Relaxed crystal structures

K5ReO6 (C2/m), relaxed in r2SCAN:
{"group": "C2/m", "cell": {"a": 6.339, "b": 10.846, "c": 6.166, "beta": 110.66}, "sites": [["K", "2a", 0, 0, 0], ["K", "4g", 0, 0.3321, 0], ["K", "4h", 0, 0.1661, 0.5], ["Re", "2d", 0, 0.5, 0.5], ["O", "4i", 0.3198, 0, 0.6876], ["O", "8j", 0.1868, 0.3763, 0.6921]]}

K2CrO4 (Pnma), relaxed in r2SCAN:
{"group": "Pnma", "cell": {"a": 7.632, "b": 5.856, "c": 10.349}, "sites": [["K", "4c", 0.6636, 0.25, 0.4157], ["K", "4c", 0.9875, 0.25, 0.6978], ["Cr", "4c", 0.2287, 0.25, 0.4218], ["O", "4c", 0.0145, 0.25, 0.4189], ["O", "4c", 0.3002, 0.25, 0.5719], ["O", "8d", 0.3038, 0.0214, 0.3488]]}

K5BiWO4 (R-3m), relaxed in r2SCAN:
{"group": "R-3m", "cell": {"a": 6.133, "c": 53.398}, "sites": [["K", "3a", 0, 0, 0], ["K", "3b", 0, 0, 0.5], ["K", "6c", 0, 0, 0.7168], ["K", "6c", 0, 0, 0.0759], ["K", "6c", 0, 0, 0.4295], ["K", "6c", 0, 0, 0.1437], ["Bi", "6c", 0, 0, 0.7871], ["W", "6c", 0, 0, 0.3636], ["O", "6c", 0, 0, 0.3304], ["O", "18h", 0.1772, 0.8228, 0.0425]]}

K5BiWO4 (C2), no spin, relaxed in r2SCAN:
{"group": "C2", "cell": {"a": 10.785, "b": 6.082, "c": 18.143, "beta": 101.08}, "sites": [["K", "2a", 0, -0.0436, 0], ["K", "2b", 0, 0.53, 0.5], ["K", "4c", 0.7164, 1.0081, 0.1466], ["K", "4c", 0.0748, 1.0169, 0.2234], ["K", "4c", 0.4355, 1.0366, 0.2927], ["K", "4c", 0.1467, 0.0318, 0.4306], ["Bi", "4c", 0.792, 0.0309, 0.3607], ["W", "4c", 0.3652, -0.0075, 0.0915], ["O", "4c", 0.3463, 0.0745, 0.9964], ["O", "4c", 0.2191, 1.0091, 0.1236], ["O", "4c", 0.4719, 0.1762, 0.1486], ["O", "4c", 0.4277, 0.7216, 0.1081]]}

K5BiWO4 (P21), relaxed in r2SCAN:
{"group": "P2_1", "cell": {"a": 10.716, "b": 6.11, "c": 18.143, "beta": 99.73}, "sites": [["K", "2a", 0.0208, 0, 0.3441], ["K", "2a", 0.1143, 0.5048, 0.073], ["K", "2a", 0.1682, 0.0057, 0.7824], ["K", "2a", 0.2113, 0.4848, 0.2841], ["K", "2a", 0.2298, 0.0047, 0.9794], ["K", "2a", 0.236, 0.4597, 0.507], ["K", "2a", 0.3046, 0.0057, 0.1933], ["K", "2a", 0.3326, 0.4932, 0.7238], ["K", "2a", 0.404, 0.5053, 0.9332], ["K", "2a", 0.4363, 0.9732, 0.633], ["Bi", "2a", 0.0492, 0.503, 0.8673], ["Bi", "2a", 0.4725, 0.5053, 0.1481], ["W", "2a", 0.0989, 0.9894, 0.5886], ["W", "2a", 0.3802, 0.9566, 0.4059], ["O", "2a", 0.0412, 0.4769, 0.3706], ["O", "2a", 0.0597, 0.0195, 0.4905], ["O", "2a", 0.1887, 0.2169, 0.6308], ["O", "2a", 0.191, 0.7513, 0.6175], ["O", "2a", 0.2685, 0.0819, 0.3338], ["O", "2a", 0.3522, 0.6684, 0.4022], ["O", "2a", 0.3608, 0.0669, 0.4934], ["O", "2a", 0.4648, 0.5119, 0.6129]]}

K5BiMoO4 (P21), relaxed in r2SCAN:
{"group": "P2_1", "cell": {"a": 10.698, "b": 6.091, "c": 18.146, "beta": 99.94}, "sites": [["K", "2a", 0.0211, 0, 0.3451], ["K", "2a", 0.1142, 0.5046, 0.0727], ["K", "2a", 0.1683, 0.0055, 0.7816], ["K", "2a", 0.2099, 0.487, 0.2835], ["K", "2a", 0.2304, 0.0045, 0.9792], ["K", "2a", 0.235, 0.4606, 0.5067], ["K", "2a", 0.3054, 0.0059, 0.1935], ["K", "2a", 0.3342, 0.4939, 0.7247], ["K", "2a", 0.404, 0.5052, 0.9332], ["K", "2a", 0.4367, 0.9758, 0.6322], ["Bi", "2a", 0.0487, 0.5026, 0.8666], ["Bi", "2a", 0.4725, 0.5051, 0.1477], ["Mo", "2a", 0.0998, 0.9903, 0.5894], ["Mo", "2a", 0.3799, 0.9578, 0.4052], ["O", "2a", 0.0397, 0.4782, 0.3702], ["O", "2a", 0.0606, 0.0202, 0.492], ["O", "2a", 0.19, 0.2171, 0.6313], ["O", "2a", 0.1915, 0.7524, 0.6181], ["O", "2a", 0.2684, 0.0832, 0.3334], ["O", "2a", 0.3509, 0.6708, 0.402], ["O", "2a", 0.3618, 0.0692, 0.492], ["O", "2a", 0.4656, 0.5101, 0.6137]]}

K5BiMoO4 (P-1), relaxed in r2SCAN:
{"group": "P-1", "cell": {"a": 6.175, "b": 6.065, "c": 35.623, "alpha": 89.96, "beta": 85.2, "gamma": 118.86}, "sites": [["K", "1a", 0, 0, 0], ["K", "1g", 0, 0.5, 0.5], ["K", "2i", 0.9158, 0.874, 0.1118], ["K", "2i", 0.224, 0.5752, 0.1818], ["K", "2i", 0.6198, 0.2847, 0.0369], ["K", "2i", 0.873, 0.9076, 0.2224], ["K", "2i", 0.5233, 0.2527, 0.2558], ["K", "2i", 0.8076, 0.8955, 0.3252], ["K", "2i", 0.4462, 0.2166, 0.3608], ["K", "2i", 0.084, 0.5369, 0.3947], ["K", "2i", 0.3618, 0.1789, 0.4653], ["Bi", "2i", 0.1664, 0.5712, 0.2901], ["Bi", "2i", 0.7228, 0.8578, 0.4301], ["Mo", "2i", 0.5727, 0.238, 0.1559], ["Mo", "2i", 0.2692, 0.5976, 0.0637], ["O", "2i", 0.6504, 0.3446, 0.1083], ["O", "2i", 0.2497, 0.1054, 0.1697], ["O", "2i", 0.7259, 0.5027, 0.1838], ["O", "2i", 0.6745, 0.0207, 0.1674], ["O", "2i", 0.2723, 0.6976, 0.1101], ["O", "2i", 0.5727, 0.7559, 0.0398], ["O", "2i", 0.085, 0.6828, 0.0381], ["O", "2i", 0.159, 0.2694, 0.0616]]}

K5BiMoO4 (P-42m), relaxed in r2SCAN:
{"group": "P-42m", "cell": {"a": 5.928, "c": 9.344}, "sites": [["K", "4m", 0, 0.5, 0.2958], ["K", "1d", 0.5, 0.5, 0], ["Bi", "1b", 0.5, 0.5, 0.5], ["Mo", "1a", 0, 0, 0], ["O", "4n", 0.1753, 0.1753, 0.1065]]}
